Relaxed structures from a DFT study of an O vacancy in amorphous In-Zn oxide (In:Zn = 1:1)

They can include metastable forms and reference structures, such as a clean host or a free molecule. Learned potentials proposed many of the starting structures, and made any amorphous part.

A periodic cell (In36O89Zn36), relaxed in HSE06:
161
Lattice="12.7836 0 0 0 12.7836 0 0 0 12.7836" pbc="T T T"
O 8.194 5.275 0.178
O 5.362 6.968 0.186
O 2.211 3.736 0.373
In 10.349 5.588 0.356
Zn 8.712 0.792 0.49
Zn 6.051 2.466 0.481
In 7.55 7.274 0.451
O 10.754 1.022 0.598
Zn 0.999 2.243 0.574
O 9.707 7.687 0.559
In 4.095 12.538 0.582
Zn 1.532 10.288 0.737
Zn 5.58 9.748 0.814
O 7.933 2.614 1.021
O 12.169 6.341 0.969
O 2.469 6.667 0.986
O 10.825 10.387 1.15
In 11.653 8.366 1.246
Zn 10.756 2.851 1.328
In 1.076 5.146 1.532
In 8.756 10.418 1.455
O 5.472 4.058 1.555
O 7.227 9.06 1.573
In 11.915 12.341 1.566
O 12.579 3.43 1.711
O 4.173 8.849 1.849
O 2.693 11.425 1.866
O 0.731 0.889 2.046
O 5.483 11.607 1.981
O 8.575 12.428 1.981
O 3.783 1.239 2.072
In 7.753 4.446 2.126
O 9.971 4.425 2.23
Zn 5.078 6.978 2.157
O 0.672 9.204 2.166
O 7.048 6.531 2.54
In 3.932 3.239 2.644
In 2.341 7.883 2.718
In 4.198 10.421 3.23
In 2.322 0.228 3.254
In 5.714 0.444 3.343
O 2.101 3.796 3.265
O 0.985 6.359 3.395
Zn 7.213 8.289 3.507
O 11.527 11.708 3.506
In 0.266 2.514 3.558
O 11.156 8.312 3.572
Zn 12.33 9.938 3.721
O 8.718 10.143 3.734
O 4.016 6.788 3.772
In 9.442 12.227 3.785
O 10.985 1.909 3.88
O 5.378 2.373 3.948
O 8.119 4.042 4.149
In 10.205 3.826 4.332
In 11.951 6.592 4.423
O 2.877 9.23 4.404
O 5.738 9.393 4.358
O 4.041 12.265 4.362
O 7.302 12.629 4.537
O 1.33 1.177 4.81
Zn 9.74 8.837 4.832
O 12.524 4.203 4.867
Zn 7.084 10.675 4.852
Zn 6.626 3.229 5.115
In 1.7 5.152 5.054
Zn 7.997 5.827 5.119
O 10.173 5.82 5.163
Zn 4.451 8.183 5.233
Zn 4.205 5.528 5.274
O 8.042 7.82 5.345
O 6.022 5.093 5.449
Zn 10.996 1.19 5.724
O 12.776 9.959 5.671
Zn 1.928 10.195 5.714
O 9.784 12.434 5.775
O 0.346 6.669 6.12
Zn 11.272 11.123 6.347
Zn 4.098 12.65 6.276
O 10.395 2.955 6.401
In 7.855 0.1 6.67
O 7.228 2.221 6.682
O 10.195 9.475 6.739
O 7.445 10.757 6.746
O 2.36 11.794 6.672
Zn 12.126 3.826 6.829
In 1.303 0.84 6.923
O 4.7 7.114 6.882
Zn 0.38 8.409 6.922
O 12.075 0.113 7.032
O 8.231 4.998 7.074
Zn 9.992 5.966 7.146
O 5.764 12.739 7.196
O 3.463 1.558 7.318
In 8.106 8.884 7.296
O 0.885 2.872 7.516
In 6.2 5.578 7.467
O 2.249 8.992 7.469
Zn 5.552 1.893 7.683
In 2.86 3.633 7.698
In 8.816 3.045 7.799
O 4.979 3.923 8
O 2.32 5.626 8.05
O 9.144 0.932 8.239
O 11.468 5.126 8.17
O 9.186 7.345 8.281
Zn 2.318 10.78 8.339
In 3.275 7.448 8.449
Zn 6.048 11.139 8.366
Zn 11.142 0.682 8.627
Zn 10.631 8.7 8.6
O 12.444 8.06 8.762
In 0.475 6.045 8.908
O 6.767 9.284 8.902
O 1.467 0.584 9.147
O 4.093 11.389 9.081
O 6.544 5.968 9.444
In 3.523 0.752 9.53
O 11.476 2.291 9.642
O 5.387 1.659 9.669
Zn 0.717 2.474 9.69
O 8.899 3.976 9.688
Zn 8.509 6.04 9.699
O 2.895 2.965 9.825
O 7.27 11.932 9.804
O 1.149 10.662 9.855
Zn 8.987 0.086 10.035
Zn 6.146 7.758 10.046
In 4.925 3.783 10.081
O 9.842 9.598 10.142
In 11.037 4.29 10.168
O 4.262 8.238 10.159
O 0.411 4.475 10.338
O 1.803 7.15 10.255
O 10.936 12.484 10.464
In 0.682 8.824 10.602
In 7.651 10.095 10.779
Zn 6.495 0.577 10.904
O 10.175 6.111 10.903
In 3.85 10.315 10.857
In 0.983 12.404 11.007
O 3.854 5.263 11.225
Zn 2.147 4.236 11.302
O 7.707 8.012 11.277
Zn 9.959 7.991 11.32
O 8.344 1.323 11.41
Zn 11.288 1.488 11.511
O 3.098 12.344 11.505
O 0.505 1.555 11.628
O 6.232 3.697 11.639
In 8.337 3.435 11.719
In 10.853 10.75 11.713
O 5.654 10.374 11.829
In 3.307 7.253 11.936
O 11.87 8.837 11.873
O 2.416 9.29 12.054
O 10.468 3.593 12.158
O 8.793 11.065 12.232
O 5.601 0.82 12.558
Zn 5.218 5.077 12.664
O 0.108 11.461 12.651

A periodic cell (In36O89Zn36), relaxed in r2SCAN:
161
Lattice="12.7836 0 0 0 12.7836 0 0 0 12.7836" pbc="T T T"
O 8.128 5.313 0.163
O 5.344 6.991 0.193
O 2.142 3.713 0.322
In 10.3 5.633 0.314
Zn 8.708 0.745 0.456
Zn 0.823 2.237 0.521
In 7.521 7.334 0.464
O 10.752 1.044 0.563
Zn 6.116 2.436 0.587
O 9.666 7.745 0.55
In 4.126 12.584 0.637
Zn 1.541 10.364 0.764
O 12.132 6.425 0.861
Zn 5.564 9.869 0.864
O 8.017 2.648 1.022
O 2.474 6.61 1.028
In 11.613 8.436 1.24
O 10.8 10.445 1.15
Zn 10.632 2.869 1.305
In 0.916 5.222 1.511
In 8.72 10.444 1.49
O 12.484 3.447 1.64
O 5.429 4.052 1.565
O 7.175 9.084 1.615
In 11.897 12.368 1.581
In 3.498 3.431 1.915
O 4.169 8.886 1.884
O 2.703 11.472 1.915
O 0.73 0.932 2.038
O 5.512 11.68 2.045
O 8.596 12.469 1.997
O 3.745 1.387 2.07
In 7.774 4.489 2.134
O 9.981 4.512 2.222
Zn 5.041 7.04 2.152
O 0.642 9.268 2.165
O 6.994 6.532 2.563
In 2.31 7.958 2.682
O 1.944 3.976 3.123
In 2.355 0.307 3.287
In 4.238 10.491 3.295
In 5.847 0.709 3.428
O 0.848 6.501 3.356
In 0.221 2.524 3.516
Zn 7.196 8.275 3.543
O 11.082 8.399 3.542
O 11.541 11.74 3.535
Zn 12.322 9.979 3.733
O 8.693 10.149 3.736
O 3.936 6.743 3.761
In 9.441 12.253 3.824
O 10.952 1.863 3.858
O 8.157 3.955 4.121
In 10.234 3.815 4.333
In 11.837 6.71 4.448
O 2.893 9.215 4.408
O 5.713 9.347 4.401
O 4.096 12.383 4.368
O 7.37 12.559 4.602
O 1.301 1.238 4.814
O 12.441 4.185 4.847
Zn 4.462 5.275 4.817
Zn 6.673 2.983 4.924
In 1.536 5.244 4.929
Zn 9.691 8.891 4.864
Zn 7.04 10.66 4.861
Zn 8.014 5.767 5.133
O 10.13 5.824 5.194
Zn 4.423 8.108 5.271
O 6.16 4.913 5.392
O 8.028 7.782 5.351
Zn 11.029 1.163 5.721
O 3.123 4.253 5.651
O 12.773 9.929 5.679
Zn 1.926 10.188 5.69
O 9.836 12.39 5.829
O 0.35 6.678 6.089
Zn 4.126 12.649 6.287
O 10.404 2.929 6.399
Zn 11.284 11.096 6.369
O 7.245 2.179 6.625
O 2.372 11.779 6.64
In 7.882 0.047 6.709
O 10.192 9.446 6.747
O 7.422 10.708 6.763
In 1.33 0.851 6.926
Zn 12.119 3.79 6.85
O 4.821 7.179 6.939
Zn 0.403 8.412 6.95
O 12.109 0.098 7.039
O 8.235 5.006 7.102
Zn 9.979 5.976 7.182
O 5.781 12.727 7.222
In 8.051 8.833 7.316
O 3.469 1.501 7.357
In 6.167 5.546 7.419
O 2.273 8.975 7.449
O 0.88 2.884 7.55
In 2.901 3.636 7.64
Zn 5.581 1.889 7.671
In 8.797 3.035 7.781
O 5.03 3.876 7.998
O 2.322 5.657 8.029
O 11.476 5.141 8.156
O 9.151 0.929 8.252
O 9.173 7.341 8.325
Zn 2.366 10.771 8.307
In 3.323 7.442 8.45
Zn 6.019 11.114 8.37
Zn 11.148 0.688 8.6
Zn 10.619 8.712 8.608
O 12.445 8.08 8.768
In 0.491 6.05 8.918
O 6.718 9.271 8.93
O 1.459 0.573 9.149
O 4.105 11.394 9.092
In 3.538 0.762 9.533
O 6.493 5.924 9.456
O 11.452 2.304 9.614
Zn 0.713 2.481 9.65
O 5.424 1.662 9.669
O 8.883 3.981 9.68
Zn 8.459 6.024 9.702
O 2.911 2.974 9.821
O 7.262 11.939 9.79
O 1.317 10.624 9.909
Zn 8.988 0.061 10.022
Zn 6.118 7.731 10.041
In 4.963 3.787 10.077
O 9.802 9.633 10.125
In 11.025 4.308 10.151
O 4.244 8.246 10.195
O 1.792 7.118 10.309
O 0.407 4.471 10.351
O 10.946 12.488 10.442
In 0.687 8.814 10.647
In 7.595 10.107 10.794
Zn 6.495 0.572 10.906
O 10.143 6.137 10.891
In 3.784 10.335 10.886
In 0.989 12.412 11.003
Zn 2.169 4.261 11.222
O 3.882 5.242 11.274
O 7.686 8.01 11.266
Zn 9.912 8.02 11.286
O 8.365 1.305 11.403
Zn 11.25 1.497 11.47
O 3.102 12.382 11.547
O 0.473 1.582 11.573
In 8.336 3.423 11.701
O 6.24 3.65 11.675
In 10.818 10.78 11.714
O 11.824 8.865 11.859
O 5.618 10.412 11.852
In 3.309 7.241 11.963
O 10.454 3.623 12.145
O 2.393 9.268 12.139
O 8.746 11.098 12.25
O 5.64 0.842 12.574
Zn 5.393 5.123 12.619
O 0.11 11.486 12.657

A periodic cell (In36O89Zn36), relaxed in HSE06:
161
Lattice="12.7836 0 0 0 12.7836 0 0 0 12.7836" pbc="T T T"
O 8.125 5.32 0.165
O 5.341 6.996 0.182
O 2.13 3.725 0.328
In 10.295 5.639 0.304
Zn 8.719 0.784 0.493
Zn 0.825 2.233 0.531
In 7.52 7.337 0.454
O 9.671 7.735 0.543
O 10.758 1.055 0.571
Zn 6.115 2.457 0.586
In 4.098 12.607 0.653
Zn 1.542 10.364 0.756
O 12.122 6.417 0.861
Zn 5.579 9.888 0.879
O 8.006 2.67 1.028
O 2.461 6.627 1.014
O 10.812 10.426 1.138
In 11.624 8.428 1.217
Zn 10.661 2.891 1.3
In 0.916 5.232 1.504
In 8.746 10.428 1.464
O 5.394 4.059 1.551
O 7.197 9.089 1.594
In 11.883 12.368 1.575
O 12.503 3.459 1.651
In 3.483 3.433 1.906
O 4.163 8.898 1.883
O 2.688 11.483 1.921
O 5.481 11.692 2.042
O 8.63 12.436 1.99
O 0.706 0.928 2.052
O 3.685 1.399 2.055
In 7.799 4.51 2.13
Zn 5.045 7.05 2.143
O 0.648 9.25 2.148
O 9.986 4.525 2.219
O 7 6.544 2.549
In 2.315 7.955 2.678
O 1.953 3.975 3.125
In 2.342 0.313 3.284
O 0.854 6.493 3.339
In 4.221 10.497 3.287
In 5.839 0.703 3.453
In 0.226 2.529 3.518
Zn 7.219 8.294 3.532
O 11.09 8.389 3.545
O 11.516 11.725 3.512
Zn 12.323 9.97 3.719
O 8.681 10.114 3.731
O 3.939 6.746 3.755
In 9.419 12.191 3.827
O 10.97 1.907 3.857
O 8.167 3.981 4.114
In 10.241 3.831 4.332
In 11.852 6.713 4.434
O 2.888 9.228 4.399
O 5.709 9.356 4.381
O 4.077 12.38 4.364
O 7.367 12.54 4.601
O 1.3 1.235 4.812
Zn 6.693 2.992 4.925
O 12.453 4.182 4.852
In 1.529 5.237 4.905
Zn 4.46 5.309 4.86
Zn 9.699 8.875 4.87
Zn 7.036 10.644 4.885
Zn 8.018 5.771 5.156
O 10.156 5.827 5.187
Zn 4.426 8.119 5.252
O 6.16 4.907 5.412
O 8.031 7.787 5.365
Zn 11.016 1.173 5.702
O 3.108 4.297 5.681
O 12.782 9.929 5.669
Zn 1.931 10.19 5.704
O 9.832 12.402 5.811
O 0.369 6.685 6.048
Zn 4.112 12.652 6.287
O 10.402 2.938 6.402
Zn 11.298 11.11 6.364
O 7.24 2.177 6.635
In 7.879 0.049 6.697
O 10.203 9.46 6.748
O 2.362 11.784 6.661
O 7.447 10.712 6.775
In 1.324 0.853 6.925
Zn 12.127 3.791 6.856
O 4.799 7.146 6.915
Zn 0.417 8.397 6.943
O 12.103 0.117 7.034
O 8.241 5.001 7.112
Zn 9.999 5.963 7.178
O 5.779 12.718 7.214
In 8.082 8.845 7.325
O 3.467 1.509 7.359
In 6.163 5.528 7.43
O 2.278 8.974 7.461
O 0.889 2.874 7.552
Zn 5.575 1.88 7.681
In 2.892 3.645 7.65
In 8.8 3.029 7.774
O 5.018 3.879 8.032
O 2.314 5.658 8.083
O 9.137 0.926 8.246
O 11.496 5.137 8.17
O 9.198 7.346 8.302
Zn 2.339 10.77 8.333
In 3.327 7.436 8.429
Zn 6.032 11.124 8.383
Zn 11.133 0.684 8.604
Zn 10.644 8.709 8.601
O 12.465 8.06 8.764
O 6.743 9.278 8.925
In 0.492 6.048 8.969
O 4.089 11.379 9.107
O 1.468 0.563 9.156
O 6.524 5.961 9.423
In 3.527 0.745 9.514
O 11.457 2.296 9.627
O 5.394 1.638 9.678
Zn 0.714 2.469 9.657
O 8.893 3.959 9.673
Zn 8.477 6.012 9.666
O 2.897 2.966 9.825
O 7.25 11.937 9.819
O 1.212 10.64 9.883
Zn 8.965 0.081 10.033
Zn 6.126 7.744 10.034
In 4.927 3.744 10.098
O 9.821 9.617 10.12
In 11.022 4.292 10.154
O 4.235 8.23 10.172
O 0.393 4.464 10.369
O 1.772 7.116 10.356
O 10.914 12.482 10.444
In 0.694 8.822 10.642
In 7.613 10.102 10.791
Zn 6.477 0.571 10.936
O 10.144 6.124 10.882
In 3.83 10.324 10.898
In 1.014 12.4 11.017
Zn 2.163 4.263 11.228
O 3.882 5.235 11.269
O 7.687 8.021 11.272
Zn 9.905 8.009 11.283
O 8.342 1.313 11.427
Zn 11.266 1.463 11.47
O 0.483 1.557 11.584
O 3.109 12.352 11.557
In 8.335 3.427 11.699
O 6.249 3.661 11.652
In 10.828 10.767 11.697
O 5.646 10.38 11.849
O 11.84 8.87 11.853
In 3.305 7.239 11.953
O 10.437 3.639 12.148
O 2.411 9.289 12.108
O 8.772 11.064 12.236
O 5.596 0.867 12.586
Zn 5.391 5.125 12.61
O 0.103 11.496 12.661
